Relaxed structures: I41/a CaWO4(001) on P63mc CdSe(11-20)

2 cells of CaWO4(001) on 1 of CdSe(11-20), with [1-10] along [0001]; the film is strained by +1.5% and −4.5% in the plane and +1.1% along its normal. The learned potential PET-MAD placed the film on the substrate, for up to three pairs of terminations. DFT then relaxed up to 6 Å on each side of the interface, with the rest of the substrate held and the rest of the film rigid, and the same atoms of each slab alone.

The strained slab of I41/a CaWO4(001) alone (14 Ca, 56 O and 14 W atoms), relaxed in r2SCAN+rVV10:
84
Lattice="7.0487 0 0 0 7.4971 0 0 0 33.6" pbc="T T F"
O 3.562 0.32 7.324
O 4.029 3.21 7.321
O 0.036 4.075 7.323
O 0.502 6.965 7.322
Ca 0.27 1.771 8.312
W 3.795 1.766 8.308
W 0.27 5.52 8.308
Ca 3.796 5.516 8.312
O 2.29 2.086 9.249
O 1.776 5.201 9.249
O 5.3 1.451 9.251
O 5.814 5.836 9.251
O 0.624 0.164 10.164
O 6.968 3.374 10.165
O 4.148 3.913 10.164
O 3.444 7.122 10.165
Ca 2.034 3.645 11.109
Ca 5.559 7.394 11.109
W 5.558 3.645 11.215
W 2.034 7.394 11.215
O 2.322 1.418 12.129
O 5.278 2.124 12.134
O 5.846 5.167 12.129
O 1.753 5.873 12.134
O 0.003 0.27 12.954
O 0.55 3.272 12.96
O 3.527 4.019 12.954
O 4.074 7.02 12.96
W 0.273 1.77 13.904
W 3.797 5.518 13.904
Ca 3.798 1.77 13.982
Ca 0.273 5.519 13.982
O 1.671 1.465 14.956
O 5.926 2.062 14.963
O 5.195 5.214 14.956
O 2.402 5.811 14.963
O 4.165 0.188 15.826
O 3.432 3.34 15.834
O 0.641 3.936 15.826
O 6.956 7.089 15.834
Ca 5.561 3.644 16.808
Ca 2.036 7.393 16.808
W 2.035 3.644 16.887
W 5.559 7.392 16.887
O 5.837 1.399 17.829
O 1.764 2.143 17.835
O 2.312 5.148 17.829
O 5.288 5.891 17.835
O 3.527 0.27 18.645
O 0.003 4.019 18.645
O 4.074 3.272 18.651
O 0.55 7.02 18.651
W 3.797 1.77 19.595
W 0.273 5.518 19.595
Ca 0.273 1.77 19.673
Ca 3.798 5.519 19.673
O 5.195 1.465 20.647
O 1.671 5.214 20.647
O 2.402 2.062 20.654
O 5.926 5.811 20.654
O 0.64 0.202 21.587
O 6.955 3.329 21.589
O 4.165 3.95 21.587
O 3.43 7.077 21.589
Ca 2.035 3.64 22.537
Ca 5.559 7.389 22.537
W 5.559 3.64 22.639
W 2.035 7.388 22.639
O 2.283 1.458 23.504
O 5.313 2.073 23.503
O 5.808 5.207 23.504
O 1.788 5.821 23.503
O 0.074 0.172 24.403
O 0.476 3.359 24.402
O 3.599 3.921 24.403
O 4.001 7.108 24.402
W 0.271 1.766 25.267
Ca 3.795 1.764 25.295
Ca 0.271 5.513 25.295
W 3.796 5.514 25.267
O 1.684 1.624 26.301
O 5.907 1.913 26.3
O 5.208 5.373 26.301
O 2.382 5.661 26.3
